Relaxed structures from a DFT study of these cases:
- methoxo(methyl)bis(methylcyclopentadienyl)hafnium adsorbed on a full inhibitor layer of (dimethylamino)trimethylsilane (bound by SiMe3(NMe2) → SiC5H14N* + ½ H2; 1.9 per nm²) on bare Ru(0001)
- the reaction Hf(MeCp)2Me(OMe) → C14H19HfO* + H* (by C-H scission; Hf(MeCp)2Me(OMe) = methoxo(methyl)bis(methylcyclopentadienyl)hafnium) at a full inhibitor layer of (dimethylamino)trimethylsilane (bound by SiMe3(NMe2) → SiC5H14N* + ½ H2; 1.9 per nm²) on bare Ru(0001)
- the reaction Hf(MeCp)2Me(OMe) → Hf(MeCp)2(OMe)* + Me* (Hf(MeCp)2Me(OMe) = methoxo(methyl)bis(methylcyclopentadienyl)hafnium) at a full inhibitor layer of (dimethylamino)trimethylsilane (bound by SiMe3(NMe2) → SiC5H14N* + ½ H2; 1.9 per nm²) on bare Ru(0001)
- the reaction [C5H14NSi]* + Hf(MeCp)2Me(OMe) → Me* + [C5H14NSi]Hf(MeCp)2(OMe)* (Hf(MeCp)2Me(OMe) = methoxo(methyl)bis(methylcyclopentadienyl)hafnium) at a full inhibitor layer of (dimethylamino)trimethylsilane (bound by SiMe3(NMe2) → SiC5H14N* + ½ H2; 1.9 per nm²) on bare Ru(0001)
- methoxo(methyl)bis(methylcyclopentadienyl)hafnium adsorbed on a full inhibitor layer of (dimethylamino)trimethylsilane (bound by SiMe3(NMe2) → SiC5H14N* + ½ H2; 1.9 per nm²), less one molecule per cell, on bare Ru(0001)
- the reaction Hf(MeCp)2Me(OMe) → C14H19HfO* + H* (by C-H scission; Hf(MeCp)2Me(OMe) = methoxo(methyl)bis(methylcyclopentadienyl)hafnium) at a full inhibitor layer of (dimethylamino)trimethylsilane (bound by SiMe3(NMe2) → SiC5H14N* + ½ H2; 1.9 per nm²), less one molecule per cell, on bare Ru(0001)

They can include metastable forms and reference structures, such as a clean host or a free molecule. Learned potentials proposed many of the starting structures, and made any amorphous part.

A slab (C29H62HfN3ORu100Si3), relaxed in r2SCAN+rVV10 with the first 50 atoms held:
199
Lattice="13.485 0 0 -6.7425 11.6784 0 0 0 30" pbc="T T F"
Ru 0 1.557 6
Ru 2.697 1.557 6
Ru 5.394 1.557 6
Ru 8.091 1.557 6
Ru 10.788 1.557 6
Ru -1.349 3.893 6
Ru 1.348 3.893 6
Ru 4.045 3.893 6
Ru 6.742 3.893 6
Ru 9.439 3.893 6
Ru -2.697 6.229 6
Ru 0 6.229 6
Ru 2.697 6.229 6
Ru 5.394 6.229 6
Ru 8.091 6.229 6
Ru -4.046 8.564 6
Ru -1.349 8.564 6
Ru 1.348 8.564 6
Ru 4.045 8.564 6
Ru 6.742 8.564 6
Ru -5.394 10.9 6
Ru -2.697 10.9 6
Ru 0 10.9 6
Ru 2.697 10.9 6
Ru 5.394 10.9 6
Ru 1.348 0.779 8.126
Ru 4.045 0.779 8.126
Ru 6.742 0.779 8.126
Ru 9.439 0.779 8.126
Ru 12.136 0.779 8.126
Ru 0 3.114 8.126
Ru 2.697 3.114 8.126
Ru 5.394 3.114 8.126
Ru 8.091 3.114 8.126
Ru 10.788 3.114 8.126
Ru -1.349 5.45 8.126
Ru 1.348 5.45 8.126
Ru 4.045 5.45 8.126
Ru 6.742 5.45 8.126
Ru 9.439 5.45 8.126
Ru -2.697 7.786 8.126
Ru 0 7.786 8.126
Ru 2.697 7.786 8.126
Ru 5.394 7.786 8.126
Ru 8.091 7.786 8.126
Ru -4.046 10.121 8.126
Ru -1.349 10.121 8.126
Ru 1.348 10.121 8.126
Ru 4.045 10.121 8.126
Ru 6.742 10.121 8.126
Ru 5.4 1.568 10.248
Ru 4.058 3.893 10.248
Ru 6.744 3.897 10.233
Ru 9.441 3.889 10.249
Ru 0.004 6.227 10.248
Ru 5.393 6.227 10.235
Ru 8.088 6.236 10.244
Ru -4.06 8.555 10.219
Ru -1.346 8.557 10.244
Ru 4.043 8.568 10.246
Ru 6.747 8.558 10.243
Ru 2.692 10.891 10.248
Ru -0.004 1.566 10.272
Ru 2.694 1.563 10.252
Ru 8.084 1.561 10.258
Ru 10.802 1.554 10.257
Ru -1.337 3.888 10.257
Ru 1.343 3.894 10.267
Ru -2.692 6.23 10.255
Ru 2.701 6.23 10.257
Ru 1.344 8.571 10.263
Ru -5.403 10.906 10.25
Ru -2.694 10.886 10.265
Ru 0.004 10.88 10.265
Ru 5.391 10.909 10.253
Ru 1.369 0.772 12.3
Ru 4.031 0.764 12.274
Ru 6.765 0.788 12.279
Ru 9.434 0.806 12.279
Ru 2.704 3.143 12.278
Ru 8.107 3.115 12.29
Ru 10.742 3.129 12.289
Ru 9.458 5.413 12.286
Ru -1.348 5.464 12.284
Ru 1.363 5.482 12.29
Ru 4.038 5.475 12.291
Ru 6.739 5.461 12.293
Ru -2.713 7.784 12.312
Ru 0.005 7.76 12.305
Ru 2.722 7.763 12.295
Ru 5.389 7.787 12.29
Ru -4.077 10.109 12.305
Ru 4.071 10.09 12.28
Ru 6.709 10.111 12.282
Ru -1.344 10.153 12.342
Ru 12.139 0.774 12.38
Ru 0.018 3.144 12.409
Ru 5.378 3.097 12.361
Ru 8.094 7.784 12.374
Ru 1.376 10.12 12.417
C -4.209 8.492 14.059
H -4.159 9.629 14.225
H -3.142 8.144 14.257
H 7.29 5.02 14.428
C -1.391 10.796 14.397
H 2.099 0.704 14.485
C 12.008 0.799 14.537
C 4.969 2.837 14.458
H 9.779 6.138 14.539
H 5.611 0.182 14.552
H 9.508 0.18 14.637
H 0.016 7.413 14.64
H 4.123 2.179 14.697
N 0.048 3.313 14.748
H -1.07 5.109 14.697
N 1.471 10.199 14.741
H 11.094 1.338 14.821
H 1.309 5.009 14.83
H 6.291 6.448 14.84
H 6.829 9.812 14.834
H -2.395 10.687 14.829
H 7.813 0.599 14.93
H 5.857 2.406 14.929
H 2.159 3.459 14.889
H -2.037 3.64 14.911
H 4.761 3.819 14.897
H 2.3 8.255 14.913
H 3.48 9.569 14.889
H 5.15 11.454 14.915
C 1.265 3.986 15.23
C -1.098 4.125 15.191
C 6.966 5.693 15.247
C 1.855 11.559 15.168
H 9.331 4.631 15.3
C 2.492 9.273 15.263
C 1.571 0.811 15.448
Si -0.107 1.633 15.413
H 5.843 8.505 15.414
Si -0.179 9.832 15.387
H 7.842 3.056 15.525
C 9.438 5.694 15.488
C -0.36 7.975 15.509
H -1.412 7.702 15.623
Si 8.346 8.113 15.638
C 6.744 9.076 15.648
H 6.362 5.055 15.919
N 8.138 6.292 15.94
H -5.3 11.48 15.85
H 2.245 1.353 16.119
H 4.358 6.453 16.116
H 2.063 11.595 16.247
H 1.275 4.045 16.332
H -1.071 4.29 16.281
H -3.286 5.861 16.254
H 0.183 7.609 16.389
H 2.515 9.289 16.365
C 7.918 3.031 16.606
H 6.594 9.63 16.58
H 3.971 4.847 16.737
H -3.826 9.725 16.94
H 10.098 3.315 16.955
C 4.138 5.888 17.024
C -4.111 8.68 17.1
H 5.812 2.724 17.242
H -3.192 8.103 17.221
C -0.217 10.425 17.183
C -0.519 1.805 17.256
H -0.211 11.515 17.26
H 11.94 2.133 17.433
C 9.11 3.145 17.355
H 3.193 6.272 17.421
C 6.85 2.852 17.512
H 6.098 8.01 17.64
H -1.145 10.068 17.641
H -0.419 0.815 17.714
H 0.155 2.478 17.796
H 0.611 10.036 17.785
Hf 7.663 5.192 17.934
H -4.671 8.623 18.036
C 5.205 6.018 18.064
C 6.061 7.14 18.271
C 8.801 3.012 18.728
O 9.303 5.855 18.717
C 7.401 2.847 18.823
C 5.44 5.126 19.129
H 4.946 4.176 19.263
C 6.772 6.953 19.472
H 10.635 3.658 19.618
H -2.4 6.24 19.649
H 6.852 2.71 19.744
C -3.466 6.473 19.738
H -3.573 7.564 19.698
C 9.782 3.02 19.85
H 7.503 7.629 19.888
H 10.164 2.011 20.027
C 6.421 5.688 19.993
H 9.678 6.13 20.723
H 9.331 3.371 20.78
H 6.806 5.239 20.897

A slab (C24H48HfN2ORu100Si2), relaxed in r2SCAN+rVV10 with the first 50 atoms held:
178
Lattice="13.485 0 0 -6.7425 11.6784 0 0 0 27.5" pbc="T T F"
Ru 0 1.557 6
Ru 2.697 1.557 6
Ru 5.394 1.557 6
Ru 8.091 1.557 6
Ru 10.788 1.557 6
Ru -1.349 3.893 6
Ru 1.348 3.893 6
Ru 4.045 3.893 6
Ru 6.742 3.893 6
Ru 9.439 3.893 6
Ru -2.697 6.229 6
Ru 0 6.229 6
Ru 2.697 6.229 6
Ru 5.394 6.229 6
Ru 8.091 6.229 6
Ru -4.046 8.564 6
Ru -1.349 8.564 6
Ru 1.348 8.564 6
Ru 4.045 8.564 6
Ru 6.742 8.564 6
Ru -5.394 10.9 6
Ru -2.697 10.9 6
Ru 0 10.9 6
Ru 2.697 10.9 6
Ru 5.394 10.9 6
Ru 1.348 0.779 8.126
Ru 4.045 0.779 8.126
Ru 6.742 0.779 8.126
Ru 9.439 0.779 8.126
Ru 12.136 0.779 8.126
Ru 0 3.114 8.126
Ru 2.697 3.114 8.126
Ru 5.394 3.114 8.126
Ru 8.091 3.114 8.126
Ru 10.788 3.114 8.126
Ru -1.349 5.45 8.126
Ru 1.348 5.45 8.126
Ru 4.045 5.45 8.126
Ru 6.742 5.45 8.126
Ru 9.439 5.45 8.126
Ru -2.697 7.786 8.126
Ru 0 7.786 8.126
Ru 2.697 7.786 8.126
Ru 5.394 7.786 8.126
Ru 8.091 7.786 8.126
Ru -4.046 10.121 8.126
Ru -1.349 10.121 8.126
Ru 1.348 10.121 8.126
Ru 4.045 10.121 8.126
Ru 6.742 10.121 8.126
Ru 0.003 1.568 10.249
Ru 2.695 1.564 10.247
Ru 8.092 1.562 10.248
Ru 4.05 3.9 10.244
Ru 5.391 6.227 10.246
Ru 8.084 6.228 10.244
Ru -1.342 8.559 10.243
Ru -2.683 10.891 10.247
Ru 0.011 10.891 10.249
Ru 5.396 1.562 10.252
Ru 10.782 1.555 10.253
Ru -1.336 3.89 10.256
Ru 1.343 3.887 10.261
Ru 6.744 3.895 10.254
Ru 9.444 3.9 10.261
Ru -2.701 6.222 10.263
Ru 0.001 6.221 10.25
Ru 2.693 6.227 10.258
Ru -4.045 8.559 10.255
Ru 1.35 8.571 10.264
Ru 4.036 8.565 10.255
Ru 6.741 8.566 10.255
Ru -5.394 10.913 10.254
Ru 2.69 10.89 10.259
Ru 5.389 10.898 10.256
Ru 1.346 0.749 12.33
Ru 4.058 0.79 12.279
Ru 6.73 0.824 12.275
Ru 9.46 0.794 12.291
Ru 12.101 0.753 12.274
Ru 2.735 3.131 12.307
Ru 5.389 3.097 12.291
Ru 8.099 3.082 12.292
Ru 10.771 3.119 12.29
Ru 4.002 5.449 12.295
Ru 6.728 5.414 12.348
Ru 9.477 5.442 12.316
Ru -1.357 5.459 12.292
Ru 1.365 5.468 12.293
Ru -2.663 7.759 12.281
Ru -0.004 7.753 12.307
Ru 2.71 7.752 12.299
Ru 5.348 7.809 12.314
Ru 8.123 7.783 12.335
Ru -4.048 10.131 12.283
Ru -1.378 10.138 12.331
Ru 4.067 10.121 12.299
Ru 6.726 10.137 12.294
Ru -0.004 3.099 12.404
Ru 1.337 10.141 12.401
C 6.766 6.996 14.222
H 5.852 7.61 14.316
C 1.283 0.275 14.418
C -1.782 10.41 14.411
C 8.096 7.544 14.544
H 3.005 3.493 14.581
C 6.777 5.583 14.631
H 0.177 7.357 14.571
H 9.106 0.456 14.652
N -0.098 2.975 14.708
H 11.272 3.048 14.655
H 8.752 3.262 14.711
H -2.665 9.838 14.746
N 1.252 10.328 14.699
H -6.316 11.318 14.697
H -1.951 11.461 14.699
H 7.343 0.678 14.76
H 11.947 1.411 14.812
H 5.897 4.984 14.838
H 8.282 8.581 14.81
H -4.549 11.436 14.764
H 0.959 4.802 14.942
H -0.804 4.95 14.911
H 3.317 9.973 14.935
C 8.889 6.424 15.039
H 2.313 8.518 14.964
C 8.181 0.057 15.102
C -1.414 2.454 15.126
C 8.111 5.264 15.091
C 0.028 4.334 15.272
H -3.56 6.494 15.336
C 2.366 9.559 15.288
Si -0.344 9.73 15.349
Si 1.201 1.866 15.351
C 2.799 2.828 15.436
C -0.273 7.867 15.441
H 3.647 2.141 15.506
H -1.287 7.473 15.548
C 8.518 3.917 15.569
H 5.772 9.507 15.562
H 4.177 7.353 15.784
H 7.707 3.449 16.131
H 8.272 0.147 16.193
H 11.948 2.519 16.216
H 9.406 3.97 16.201
H 2.798 3.468 16.326
H 0.31 7.556 16.315
H -0.004 4.313 16.373
H 2.352 9.606 16.387
C 5.63 8.913 16.458
C 4.785 7.779 16.573
Hf 7.103 6.924 16.782
C 0.746 1.485 17.144
H -4.136 8.681 17.119
C -0.456 10.309 17.14
H -0.114 0.816 17.221
H -0.636 11.383 17.222
H 1.6 0.971 17.596
H -1.313 9.802 17.595
H -3.728 7.059 17.683
C 8.966 7.818 17.676
C 6.257 9.112 17.708
H 0.423 10.062 17.741
H 0.545 2.371 17.752
O 7.103 5.336 17.855
C 4.881 7.304 17.901
H 6.976 9.884 17.941
H 4.373 6.438 18.3
H 6.806 3.403 18.468
C 5.796 8.117 18.611
H -4.656 8.142 18.712
C 6.701 4.432 18.832
H 5.651 4.586 19.11
H 7.316 4.54 19.732
C 6.172 7.976 20.048
H 7.185 8.332 20.234
H 6.112 6.936 20.374
H 5.498 8.559 20.682

A slab (C24H48HfN2ORu100Si2), relaxed in r2SCAN+rVV10 with the first 50 atoms held:
178
Lattice="13.485 0 0 -6.7425 11.6784 0 0 0 27.5" pbc="T T F"
Ru 0 1.557 6
Ru 2.697 1.557 6
Ru 5.394 1.557 6
Ru 8.091 1.557 6
Ru 10.788 1.557 6
Ru -1.349 3.893 6
Ru 1.348 3.893 6
Ru 4.045 3.893 6
Ru 6.742 3.893 6
Ru 9.439 3.893 6
Ru -2.697 6.229 6
Ru 0 6.229 6
Ru 2.697 6.229 6
Ru 5.394 6.229 6
Ru 8.091 6.229 6
Ru -4.046 8.564 6
Ru -1.349 8.564 6
Ru 1.348 8.564 6
Ru 4.045 8.564 6
Ru 6.742 8.564 6
Ru -5.394 10.9 6
Ru -2.697 10.9 6
Ru 0 10.9 6
Ru 2.697 10.9 6
Ru 5.394 10.9 6
Ru 1.348 0.779 8.126
Ru 4.045 0.779 8.126
Ru 6.742 0.779 8.126
Ru 9.439 0.779 8.126
Ru 12.136 0.779 8.126
Ru 0 3.114 8.126
Ru 2.697 3.114 8.126
Ru 5.394 3.114 8.126
Ru 8.091 3.114 8.126
Ru 10.788 3.114 8.126
Ru -1.349 5.45 8.126
Ru 1.348 5.45 8.126
Ru 4.045 5.45 8.126
Ru 6.742 5.45 8.126
Ru 9.439 5.45 8.126
Ru -2.697 7.786 8.126
Ru 0 7.786 8.126
Ru 2.697 7.786 8.126
Ru 5.394 7.786 8.126
Ru 8.091 7.786 8.126
Ru -4.046 10.121 8.126
Ru -1.349 10.121 8.126
Ru 1.348 10.121 8.126
Ru 4.045 10.121 8.126
Ru 6.742 10.121 8.126
Ru 0.003 1.574 10.248
Ru 2.7 1.565 10.233
Ru 10.777 1.563 10.248
Ru 4.05 3.896 10.241
Ru 0.001 6.226 10.247
Ru 5.392 6.227 10.248
Ru 8.086 6.225 10.248
Ru -4.04 8.566 10.237
Ru 1.344 8.566 10.245
Ru -5.382 10.904 10.239
Ru -2.708 10.882 10.204
Ru 5.387 10.893 10.246
Ru 5.4 1.553 10.259
Ru 8.092 1.554 10.263
Ru -1.338 3.888 10.255
Ru 1.342 3.889 10.267
Ru 6.743 3.893 10.257
Ru 9.441 3.901 10.261
Ru -2.701 6.217 10.252
Ru 2.701 6.223 10.26
Ru -1.341 8.578 10.262
Ru 4.049 8.567 10.26
Ru 6.745 8.561 10.254
Ru -0.009 10.889 10.264
Ru 2.695 10.893 10.253
Ru 1.284 0.789 12.323
Ru 4.031 0.787 12.307
Ru 6.764 0.823 12.308
Ru 9.441 0.801 12.292
Ru 12.131 0.752 12.294
Ru 2.73 3.126 12.292
Ru 5.376 3.097 12.294
Ru 8.099 3.079 12.296
Ru 10.765 3.118 12.29
Ru 4.012 5.423 12.298
Ru 6.736 5.415 12.345
Ru 9.483 5.447 12.306
Ru -1.35 5.486 12.29
Ru 1.358 5.46 12.291
Ru -2.662 7.757 12.286
Ru -0.016 7.756 12.3
Ru 2.716 7.758 12.292
Ru 5.363 7.797 12.316
Ru 8.137 7.789 12.329
Ru -4.044 10.121 12.335
Ru 4.065 10.102 12.281
Ru 6.771 10.143 12.302
Ru 0.001 3.15 12.411
Ru 1.403 10.104 12.395
Ru -1.32 10.111 12.508
C -2.801 10.838 13.771
C 0.067 0.27 14.044
H 4.04 0.327 14.042
H 12.413 0.477 14.164
C 6.769 6.964 14.243
H 5.846 7.571 14.32
H 6.898 10.921 14.472
C 8.083 7.523 14.572
N 1.521 9.975 14.602
Si -0.295 10.301 14.644
H 8.839 3.272 14.73
C 6.798 5.554 14.653
H 2.91 8.39 14.67
H 11.389 2.504 14.848
N -0.064 3.132 14.751
H -1.849 4.256 14.801
H 5.931 4.92 14.806
H 1.209 7.886 14.768
H 8.283 8.569 14.771
H -3.028 10.497 14.789
H 8.935 0.29 14.851
H 0.285 5.201 14.945
H 3.462 10.732 14.897
H 6.707 1.143 14.961
H 3.025 2.189 14.982
H 1.752 4.212 14.968
C 8.132 5.249 15.115
C 8.892 6.423 15.071
C 1.921 8.65 15.084
C -1.459 3.317 15.21
C 2.43 10.959 15.199
Si 0.609 1.539 15.305
C 0.717 4.261 15.307
H -3.561 6.515 15.38
C 6.356 0.289 15.552
C 8.553 3.905 15.588
H -0.937 8.035 15.557
H 4.133 6.68 15.737
H 5.194 9.155 15.734
H 5.321 0.502 15.828
C 2.406 1.726 15.755
C -0.941 9.062 15.929
H 2.817 0.733 15.954
H 7.733 3.402 16.103
H 2.003 8.639 16.179
H -1.974 9.307 16.19
H -1.513 3.358 16.306
H 9.409 3.972 16.26
H 2.371 10.928 16.298
H 0.685 4.259 16.407
H 6.945 0.249 16.475
C 4.615 7.169 16.576
C 5.176 8.471 16.574
H 2.49 2.307 16.678
H 12.195 0.837 16.808
Hf 7.069 6.849 16.82
C -0.23 1.072 16.926
H -0.354 9.104 16.853
H -4.891 9.268 17.104
H 0.268 0.174 17.308
H -3.853 7.874 17.405
C 8.629 8.279 17.579
H -0.133 1.843 17.696
C 4.804 6.621 17.866
C 5.716 8.709 17.859
O 7.538 5.388 17.966
H 4.504 5.632 18.182
H 6.226 9.607 18.175
H 7.821 3.455 18.583
C 5.486 7.569 18.668
H 8.535 8.444 18.658
C 7.41 4.405 18.94
H 6.358 4.241 19.207
H 7.954 4.694 19.846
C 5.873 7.411 20.101
H 6.878 7.793 20.291
H 5.846 6.365 20.405
H 5.187 7.962 20.749

A slab (C24H48HfN2ORu100Si2), relaxed in r2SCAN+rVV10 with the first 50 atoms held:
178
Lattice="13.485 0 0 -6.7425 11.6784 0 0 0 27.5" pbc="T T F"
Ru 0 1.557 6
Ru 2.697 1.557 6
Ru 5.394 1.557 6
Ru 8.091 1.557 6
Ru 10.788 1.557 6
Ru -1.349 3.893 6
Ru 1.348 3.893 6
Ru 4.045 3.893 6
Ru 6.742 3.893 6
Ru 9.439 3.893 6
Ru -2.697 6.229 6
Ru 0 6.229 6
Ru 2.697 6.229 6
Ru 5.394 6.229 6
Ru 8.091 6.229 6
Ru -4.046 8.564 6
Ru -1.349 8.564 6
Ru 1.348 8.564 6
Ru 4.045 8.564 6
Ru 6.742 8.564 6
Ru -5.394 10.9 6
Ru -2.697 10.9 6
Ru 0 10.9 6
Ru 2.697 10.9 6
Ru 5.394 10.9 6
Ru 1.348 0.779 8.126
Ru 4.045 0.779 8.126
Ru 6.742 0.779 8.126
Ru 9.439 0.779 8.126
Ru 12.136 0.779 8.126
Ru 0 3.114 8.126
Ru 2.697 3.114 8.126
Ru 5.394 3.114 8.126
Ru 8.091 3.114 8.126
Ru 10.788 3.114 8.126
Ru -1.349 5.45 8.126
Ru 1.348 5.45 8.126
Ru 4.045 5.45 8.126
Ru 6.742 5.45 8.126
Ru 9.439 5.45 8.126
Ru -2.697 7.786 8.126
Ru 0 7.786 8.126
Ru 2.697 7.786 8.126
Ru 5.394 7.786 8.126
Ru 8.091 7.786 8.126
Ru -4.046 10.121 8.126
Ru -1.349 10.121 8.126
Ru 1.348 10.121 8.126
Ru 4.045 10.121 8.126
Ru 6.742 10.121 8.126
Ru 5.394 1.57 10.249
Ru 10.787 1.556 10.242
Ru 6.737 3.904 10.195
Ru 0.002 6.226 10.245
Ru 2.688 6.235 10.24
Ru -4.044 8.554 10.248
Ru -1.35 8.558 10.222
Ru 4.045 8.569 10.242
Ru -2.691 10.886 10.249
Ru 5.398 10.899 10.249
Ru 0.004 1.567 10.255
Ru 2.683 1.562 10.256
Ru 8.091 1.558 10.26
Ru -1.34 3.892 10.255
Ru 1.332 3.891 10.252
Ru 4.049 3.895 10.257
Ru 9.433 3.892 10.268
Ru -2.697 6.23 10.256
Ru 5.414 6.222 10.263
Ru 8.084 6.228 10.262
Ru 1.345 8.575 10.262
Ru 6.743 8.556 10.268
Ru -5.399 10.91 10.251
Ru 0.006 10.878 10.253
Ru 2.693 10.893 10.257
Ru 6.737 0.741 12.293
Ru 12.12 0.745 12.277
Ru 4.04 0.779 12.286
Ru 9.479 0.784 12.285
Ru 2.711 3.148 12.306
Ru 8.088 3.098 12.325
Ru 10.771 3.12 12.278
Ru -1.365 5.477 12.291
Ru 1.371 5.48 12.288
Ru 3.994 5.469 12.274
Ru 9.489 5.457 12.302
Ru -2.661 7.782 12.281
Ru -0.013 7.767 12.289
Ru 2.673 7.76 12.274
Ru -4.04 10.108 12.272
Ru 4.067 10.14 12.277
Ru 6.713 10.142 12.278
Ru -1.347 10.156 12.342
Ru 1.344 0.772 12.372
Ru -0.024 3.129 12.395
Ru 5.382 3.131 12.372
Ru 6.764 5.45 12.446
Ru 5.389 7.778 12.366
Ru 8.109 7.806 12.37
Ru 1.394 10.118 12.407
H 4.087 2.369 13.388
C 6.637 3.937 13.829
H 7.62 3.319 14.08
H 4.484 7.961 14.067
C -1.137 11.31 14.144
H 6.285 0.556 14.21
H -4.449 9.971 14.419
C 1.504 0.705 14.52
H 11.157 2.802 14.521
O 8.161 8.113 14.514
H 4.671 0.018 14.588
N -0.237 3.119 14.711
H 2.721 4.053 14.741
H 9.538 4.051 14.698
N 1.497 10.289 14.746
H 3.15 11.599 14.696
H 2.521 0.399 14.803
H 8.327 0.739 14.805
H 12.109 1.332 14.805
H 6.155 3.862 14.817
H -1.233 4.979 14.763
H 4.329 5.368 14.79
H -0.56 7.771 14.81
C 5.068 7.472 14.891
H 1.981 8.229 14.941
H -3.36 8.635 14.893
H 6.312 9.972 14.926
H -5.91 11.603 14.892
H 0.523 5.081 14.971
C -4.379 9.023 14.993
H 3.347 9.355 14.972
C 12.019 2.393 15.071
Hf 7.329 6.337 15.077
H -3.017 6.501 15.069
C -0.361 4.496 15.226
C 2.151 11.551 15.153
C 4.831 6.147 15.349
C 2.32 9.202 15.304
Si -0.208 10.223 15.335
Si 1.165 2.241 15.46
C 9.259 4.705 15.512
C 2.573 3.448 15.643
C 9.763 6.003 15.721
C -0.653 8.442 15.672
H 3.507 2.909 15.828
H 7.518 2.496 15.948
C 5.701 8.196 15.936
C 6.013 9.647 15.929
H -1.686 8.382 16.022
H -4.583 9.29 16.037
H 11.798 2.485 16.144
H 5.124 10.232 16.193
H 2.263 11.607 16.245
H -0.512 4.502 16.317
H 2.311 9.213 16.405
H 2.393 4.13 16.479
C 8.332 4.402 16.549
H -0.021 8.064 16.482
C 5.379 6.026 16.634
H 6.799 9.902 16.641
C 7.71 3.077 16.849
C 9.139 6.528 16.877
H 6.638 0.422 17.014
C 5.929 7.293 16.989
C -0.282 11.024 17.041
C 0.663 1.796 17.225
H 5.367 5.137 17.247
H -0.094 1.009 17.265
H -4.186 7.505 17.306
H 6.767 3.185 17.391
C 8.284 5.531 17.392
H 8.379 2.483 17.48
H -1.286 10.869 17.45
H 1.552 1.417 17.74
H 0.423 10.577 17.748
H 0.299 2.65 17.803
H 6.406 7.544 17.925
H 7.683 5.609 18.285
